Relaxed point defects in InN (P63mc)

Each is one defect in a periodic cell, named by the atoms that it adds and removes. Nearby atoms may have rearranged, and its site needn't be the most stable one. Unless it was free, the lattice is the bulk crystal's, which may come from another functional.

In in place of one N atom (In55N53, charge +4), loosely relaxed in r2SCAN+rVV10:
108
Lattice="10.5855 0 0 5.2927 9.1673 0 0 0 17.2241" pbc="T T T"
In 3.532 6.104 0
In 10.731 1.944 1.971
N 1.855 3.111 2.053
N 5.267 3.074 2.139
N 7.02 6.118 2.141
N 10.606 6.119 2.128
N 5.291 9.045 2.063
N 12.352 9.13 2.131
N 8.814 9.166 2.143
N 14.104 6.108 2.163
N 8.827 3.049 2.255
In 3.528 2.026 2.829
In 6.935 1.968 2.751
In 12.345 5.099 2.838
In 8.81 5.224 2.754
In 7.066 8.144 2.842
In 10.578 8.146 2.83
In 14.105 8.135 2.843
In 5.273 5.096 2.855
In 9.373 2.727 4.369
N 7.177 2.047 4.99
N 3.549 2.051 5.001
N 8.876 4.972 4.984
N 5.315 5.086 5.016
N 12.421 5.109 5.006
N 7.069 8.126 5.009
N 10.599 8.144 5.002
N 14.141 8.077 5.011
In 1.936 0.921 5.812
In 5.298 1 5.752
In 3.576 4.074 5.773
In 7.003 4.108 5.835
In 5.328 7.095 5.776
In 8.846 7.126 5.754
In 12.346 7.132 5.758
In 10.758 4.426 6.044
In 8.603 0.689 6.052
N 1.746 1.031 7.909
N 5.304 1.023 7.891
N 3.528 4.071 7.91
N 7.065 4.071 7.945
N 5.299 7.133 7.915
N 8.828 7.113 7.894
N 12.347 7.131 7.907
N 8.812 1 8.071
N 10.597 4.088 8.064
In 3.534 6.11 8.639
In 8.83 9.158 8.635
In 1.804 3.047 8.706
In 5.289 3.056 8.657
In 8.804 3.065 8.71
In 7.056 6.113 8.663
In 10.586 6.166 8.732
In 5.32 9.136 8.708
In 12.296 9.137 8.732
N 3.531 0.004 10.774
N 7.071 0.002 10.842
N 1.783 3.051 10.83
N 5.311 3.055 10.789
N 8.835 3.057 10.835
N 3.543 6.113 10.775
N 7.074 6.108 10.795
N 10.599 6.107 10.844
N 5.313 9.166 10.831
In 1.774 1.021 11.54
In 5.298 1.025 11.502
In 8.845 1.023 11.538
In 3.555 4.083 11.498
In 7.065 4.077 11.52
In 10.601 4.06 11.54
In 5.306 7.117 11.501
In 8.828 7.134 11.505
In 12.375 7.124 11.509
N 5.31 1.005 13.647
N 3.541 4.068 13.649
N 12.352 7.129 13.644
N 1.768 1.015 13.701
N 8.847 1.019 13.706
N 10.596 4.048 13.709
N 7.062 4.069 13.676
N 5.304 7.118 13.653
N 8.841 7.118 13.651
In 3.559 2.029 14.323
In 7.06 2.028 14.347
In 8.828 5.09 14.349
In 12.369 5.103 14.319
In 7.079 8.125 14.324
In 10.597 8.142 14.346
In 14.115 8.125 14.321
In 10.602 2.024 14.423
In 5.295 5.089 14.355
N 3.58 2.007 16.48
N 7.053 2.019 16.535
N 5.287 5.09 16.52
N 8.827 5.102 16.539
N 12.359 5.139 16.475
N 7.105 8.11 16.482
N 10.585 8.147 16.508
N 14.081 8.109 16.478
N 10.614 2.013 16.735
In 1.904 3.133 17.076
In 8.762 3.087 17.134
In 5.296 9 17.082
In 5.295 3.063 17.194
In 7.044 6.1 17.197
In 10.604 6.122 17.184
In 12.35 9.138 17.185
In 8.831 9.158 17.199

In in place of one N atom (In55N53, charge -2), relaxed in r2SCAN+rVV10:
108
Lattice="10.5855 0 0 5.2927 9.1673 0 0 0 17.2241" pbc="T T T"
In 5.282 3.058 0.028
In 3.526 6.104 0.027
In 7.059 6.114 0.011
In 10.561 6.089 0.016
In 8.794 9.151 0.016
In 12.327 9.153 0.015
In 2.018 3.201 0.071
In 8.544 3.162 0.201
In 5.247 8.881 0.19
N 5.252 3.041 2.185
N 12.345 3.053 2.207
N 7.029 6.097 2.176
N 10.558 6.093 2.182
N 14.082 6.086 2.184
N 8.793 9.152 2.182
N 12.323 9.152 2.185
N 8.712 3.08 2.331
N 5.26 9.067 2.321
In 10.537 2.012 2.811
In 3.501 2.009 2.91
In 6.98 1.998 2.948
In 5.268 5.079 2.883
In 8.792 5.118 2.94
In 12.313 5.083 2.909
In 7.062 8.113 2.938
In 10.557 8.131 2.873
In 14.046 8.105 2.944
N 10.576 2.035 4.999
N 5.284 5.091 5.035
N 10.574 8.145 5.035
N 3.516 2.034 5.059
N 7.033 2.028 5.09
N 8.81 5.098 5.084
N 12.338 5.089 5.058
N 7.053 8.142 5.083
N 14.092 8.139 5.087
In 1.739 1.023 5.744
In 8.821 1.022 5.741
In 3.523 4.075 5.747
In 10.575 4.056 5.743
In 5.272 1.008 5.762
In 7.039 4.074 5.759
In 5.281 7.12 5.758
In 8.815 7.13 5.762
In 12.329 7.123 5.761
N 1.772 1.019 7.906
N 5.305 1.032 7.904
N 8.829 1.025 7.898
N 3.545 4.085 7.901
N 7.048 4.086 7.912
N 10.589 4.082 7.906
N 5.297 7.119 7.911
N 8.814 7.127 7.9
N 12.366 7.136 7.904
In 7.06 0.002 8.598
In 1.781 3.067 8.578
In 5.294 3.059 8.631
In 8.811 3.063 8.587
In 3.532 6.113 8.63
In 7.061 6.116 8.634
In 10.591 6.139 8.576
In 5.293 9.157 8.587
In 8.848 9.159 8.574
N 7.065 0.003 10.738
N 1.788 3.068 10.728
N 8.828 3.074 10.736
N 10.609 6.195 10.705
N 8.91 9.141 10.703
N 5.312 9.164 10.737
N 5.306 3.063 10.784
N 3.544 6.117 10.783
N 7.078 6.123 10.786
In 1.85 0.987 11.298
In 10.601 4.16 11.304
In 8.82 1.018 11.388
In 5.326 1.022 11.49
In 3.54 4.08 11.495
In 7.075 4.084 11.494
In 5.31 7.141 11.494
In 8.848 7.143 11.499
In 12.37 7.154 11.489
N 1.931 0.951 13.426
N 10.617 4.23 13.432
N 8.854 1.032 13.542
N 5.351 1.019 13.645
N 12.384 7.169 13.643
N 3.546 4.078 13.656
N 7.075 4.08 13.652
N 5.311 7.136 13.651
N 8.84 7.132 13.655
In 10.751 2.115 13.778
In 3.568 2.027 14.341
In 12.365 5.122 14.341
In 7.123 2.044 14.361
In 5.314 5.101 14.371
In 8.857 5.078 14.358
In 7.07 8.175 14.356
In 10.605 8.152 14.374
In 14.156 8.195 14.359
In 10.532 2.017 16.303
N 3.605 2.002 16.506
N 6.957 2.011 16.517
N 5.287 5.089 16.542
N 8.791 5.117 16.518
N 12.362 5.175 16.504
N 7.063 8.112 16.516
N 10.56 8.13 16.541
N 14.044 8.078 16.515

In in place of one N atom (In55N53, charge +3, atomic moments summing to 0.6 μB), loosely relaxed in r2SCAN+rVV10:
108
Lattice="10.5855 0 0 5.2927 9.1673 0 0 0 17.2241" pbc="T T T"
In 3.531 6.098 0.002
In 10.719 1.943 1.998
N 1.854 3.102 2.057
N 5.259 3.059 2.147
N 7.008 6.114 2.132
N 10.604 6.117 2.131
N 5.289 9.04 2.057
N 12.352 9.126 2.134
N 8.812 9.157 2.144
N 8.807 3.055 2.224
N 14.098 6.096 2.161
In 6.938 1.964 2.772
In 8.8 5.233 2.766
In 10.577 8.144 2.846
In 14.105 8.124 2.848
In 3.52 2.012 2.86
In 5.269 5.085 2.862
In 12.338 5.089 2.854
In 7.063 8.137 2.859
In 9.39 2.782 4.357
N 3.521 2.023 5.027
N 7.208 2.041 5.003
N 8.852 5.024 4.992
N 5.304 5.067 5.02
N 12.427 5.115 5.018
N 7.066 8.121 5.012
N 14.145 8.055 5.009
N 10.608 8.155 5.011
In 1.772 0.964 5.775
In 5.297 1.01 5.756
In 3.566 4.051 5.776
In 7.011 4.112 5.832
In 5.339 7.084 5.77
In 12.351 7.141 5.763
In 8.835 7.158 5.755
In 8.704 0.698 6.024
In 10.74 4.44 6.032
N 1.764 1.027 7.917
N 5.316 1.027 7.897
N 3.534 4.072 7.918
N 7.071 4.074 7.948
N 5.304 7.13 7.915
N 8.839 7.125 7.903
N 12.353 7.134 7.914
N 8.826 0.999 8.063
N 10.606 4.093 8.061
In 3.54 0.004 8.627
In 3.54 6.11 8.635
In 1.808 3.037 8.699
In 5.295 3.058 8.655
In 8.813 3.063 8.699
In 7.068 6.12 8.652
In 10.59 6.169 8.728
In 5.338 9.14 8.699
In 12.312 9.146 8.719
N 3.537 0.007 10.777
N 7.075 0.002 10.838
N 1.783 3.051 10.83
N 5.312 3.057 10.791
N 8.836 3.055 10.831
N 3.543 6.112 10.776
N 7.076 6.109 10.79
N 10.601 6.107 10.844
N 5.314 9.164 10.831
In 1.778 1.019 11.533
In 5.301 1.024 11.497
In 8.848 1.022 11.533
In 3.553 4.082 11.495
In 7.068 4.079 11.512
In 10.602 4.061 11.535
In 5.308 7.116 11.496
In 8.83 7.139 11.497
In 12.376 7.125 11.505
N 5.311 1.004 13.644
N 3.541 4.067 13.649
N 8.841 7.118 13.645
N 12.352 7.127 13.643
N 1.767 1.015 13.697
N 8.847 1.018 13.704
N 10.595 4.045 13.705
N 7.064 4.068 13.671
N 5.304 7.115 13.651
In 3.559 2.026 14.322
In 7.06 2.028 14.345
In 8.828 5.092 14.346
In 12.368 5.1 14.32
In 7.08 8.125 14.32
In 10.596 8.142 14.345
In 14.115 8.124 14.321
In 10.602 2.023 14.424
In 5.296 5.085 14.354
N 3.578 2.003 16.478
N 7.049 2.016 16.529
N 5.285 5.082 16.519
N 8.827 5.102 16.531
N 12.356 5.132 16.476
N 7.104 8.109 16.477
N 10.585 8.144 16.506
N 14.081 8.106 16.478
N 10.611 2.013 16.729
In 1.901 3.125 17.086
In 8.758 3.087 17.138
In 5.297 9.002 17.085
In 5.293 3.055 17.205
In 7.043 6.097 17.197
In 10.603 6.121 17.191
In 12.349 9.138 17.192
In 8.83 9.154 17.206

In in place of one N atom (In55N53, charge +1, atomic moments summing to 0.7 μB), loosely relaxed in r2SCAN+rVV10:
108
Lattice="10.5855 0 0 5.2927 9.1673 0 0 0 17.2241" pbc="T T T"
In 5.26 3.024 0.025
In 3.505 6.061 0.02
In 7.044 6.077 0.023
In 10.568 6.092 0.013
In 8.815 9.128 0.011
In 12.333 9.136 -0.001
In 10.394 1.901 1.896
N 8.629 3.107 1.965
N 5.266 8.943 1.974
N 5.231 3.003 2.18
N 12.296 2.998 2.19
N 3.486 6.037 2.171
N 7.037 6.069 2.168
N 10.557 6.076 2.167
N 8.8 9.117 2.165
N 12.339 9.132 2.159
In 14.09 8.083 2.848
In 3.49 1.968 2.895
In 7.018 2.002 2.854
In 5.273 5.05 2.873
In 8.805 5.048 2.886
In 12.298 5.056 2.901
In 7.036 8.107 2.879
In 10.571 8.113 2.875
In 10.833 2.245 4.467
N 7.106 2.058 5.03
N 5.28 5.064 5.034
N 8.759 5.194 5.037
N 7.088 8.064 5.034
N 14.158 8.135 5.014
N 10.624 8.185 5.039
N 3.541 2.019 5.072
N 12.391 5.173 5.066
In 8.703 0.905 5.842
In 5.329 1.042 5.77
In 3.524 4.074 5.774
In 7.064 4.107 5.76
In 5.32 7.093 5.753
In 8.863 7.177 5.78
In 12.379 7.183 5.782
In 1.918 0.824 5.928
In 10.542 4.405 5.91
N 5.339 1.055 7.926
N 8.866 1.062 7.945
N 3.542 4.099 7.929
N 7.08 4.106 7.918
N 5.314 7.155 7.911
N 8.861 7.18 7.942
N 12.385 7.188 7.939
N 1.821 1.026 8.037
N 10.609 4.163 8.023
In 5.312 3.096 8.634
In 8.839 3.109 8.65
In 3.554 6.135 8.632
In 7.085 6.146 8.62
In 0.031 0.006 8.66
In 3.6 0.029 8.701
In 7.086 0.044 8.68
In 1.785 3.091 8.654
In 10.622 6.199 8.704
N 0.014 0.022 10.809
N 3.547 0.038 10.833
N 7.088 0.039 10.819
N 1.781 3.084 10.808
N 5.308 3.085 10.786
N 8.838 3.085 10.801
N 3.546 6.135 10.784
N 7.077 6.142 10.772
N 10.609 6.139 10.836
In 1.772 1.054 11.509
In 5.312 1.056 11.5
In 8.855 1.058 11.519
In 3.547 4.103 11.497
In 7.068 4.109 11.482
In 10.605 4.093 11.511
In 5.311 7.146 11.487
In 8.836 7.16 11.483
In 12.377 7.158 11.496
N 5.273 1.004 13.645
N 7.053 4.075 13.643
N 5.293 7.121 13.646
N 8.837 7.137 13.621
N 12.331 7.118 13.642
N 1.743 1.027 13.684
N 8.83 1.022 13.688
N 10.585 4.048 13.683
N 3.53 4.073 13.659
In 7.027 2.027 14.313
In 8.82 5.115 14.306
In 7.077 8.132 14.308
In 14.093 8.125 14.313
In 3.529 2.033 14.351
In 10.58 2.03 14.423
In 5.294 5.089 14.37
In 12.35 5.091 14.351
In 10.583 8.143 14.365
N 3.519 1.99 16.513
N 6.968 1.979 16.459
N 5.278 5.058 16.532
N 8.808 5.138 16.451
N 12.323 5.074 16.513
N 7.109 8.077 16.454
N 10.575 8.12 16.523
N 14.038 8.067 16.461
N 10.541 1.985 16.709
In 8.648 3.122 17.035
In 5.284 8.944 17.042
In 1.824 3.067 17.185

In in place of one N atom (In55N53, charge -1, atomic moments summing to 0.7 μB), relaxed in r2SCAN+rVV10:
108
Lattice="10.5855 0 0 5.2927 9.1673 0 0 0 17.2241" pbc="T T T"
In 5.281 3.053 0.018
In 7.051 6.111 0.013
In 10.573 6.106 0.017
In 14.108 6.105 0.017
In 8.815 9.153 0.017
In 12.354 9.165 0.02
In 2.019 3.205 0.163
In 8.552 3.233 0.184
In 5.311 8.86 0.175
N 5.268 3.039 2.176
N 7.037 6.098 2.176
N 10.568 6.097 2.182
N 14.091 6.094 2.176
N 8.803 9.154 2.182
N 12.336 9.156 2.185
N 1.792 3.069 2.283
N 8.739 3.079 2.305
N 5.275 9.081 2.3
In 10.559 2.019 2.819
In 3.532 2.003 2.932
In 7.003 2.005 2.937
In 5.273 5.078 2.876
In 8.803 5.12 2.94
In 12.326 5.109 2.932
In 7.072 8.116 2.938
In 10.569 8.136 2.871
In 14.065 8.114 2.934
N 10.576 2.033 5.005
N 5.284 5.089 5.03
N 10.578 8.146 5.034
N 3.524 2.031 5.077
N 7.04 2.03 5.08
N 8.813 5.098 5.083
N 12.341 5.094 5.077
N 7.056 8.142 5.082
N 14.099 8.14 5.078
In 1.742 1.021 5.745
In 8.821 1.02 5.742
In 10.576 4.056 5.745
In 5.282 1.007 5.763
In 3.527 4.075 5.755
In 7.04 4.075 5.755
In 5.284 7.117 5.754
In 8.82 7.131 5.765
In 12.334 7.129 5.762
N 1.77 1.02 7.905
N 5.298 1.033 7.903
N 8.823 1.02 7.901
N 3.546 4.085 7.907
N 7.047 4.085 7.908
N 10.589 4.08 7.905
N 5.297 7.118 7.907
N 8.816 7.128 7.904
N 12.364 7.13 7.902
In 1.781 3.066 8.581
In 5.296 3.058 8.632
In 8.811 3.064 8.583
In 3.531 6.114 8.631
In 7.061 6.115 8.631
In 10.59 6.135 8.582
In 5.294 9.155 8.583
In 8.843 9.16 8.584
In 12.339 9.162 8.589
N 0.016 -0.001 10.732
N 1.791 3.072 10.728
N 8.828 3.071 10.731
N 10.605 6.182 10.712
N 8.891 9.15 10.714
N 12.327 9.155 10.723
N 5.309 3.064 10.784
N 3.543 6.122 10.783
N 7.076 6.123 10.782
In 1.836 0.998 11.32
In 8.792 1.003 11.343
In 10.603 4.148 11.319
In 5.314 1.023 11.493
In 3.543 4.083 11.491
In 7.077 4.084 11.491
In 5.311 7.143 11.49
In 8.846 7.144 11.492
In 12.363 7.147 11.492
N 1.872 0.972 13.456
N 8.771 0.986 13.481
N 10.604 4.184 13.453
N 7.071 4.078 13.649
N 5.306 7.135 13.648
N 8.836 7.134 13.646
N 12.368 7.144 13.648
N 5.317 1.021 13.65
N 3.541 4.078 13.652
In 10.632 2.059 13.782
In 3.534 2.033 14.338
In 7.097 2.039 14.348
In 8.852 5.082 14.347
In 12.351 5.095 14.339
In 7.067 8.173 14.346
In 14.139 8.178 14.349
In 5.31 5.1 14.363
In 10.599 8.151 14.372
In 10.547 2.026 16.326
N 3.578 2.014 16.509
N 6.992 2.027 16.519
N 5.285 5.087 16.536
N 12.358 5.147 16.507
N 8.796 5.161 16.504
N 7.103 8.095 16.503
N 10.589 8.146 16.541
N 14.077 8.097 16.516
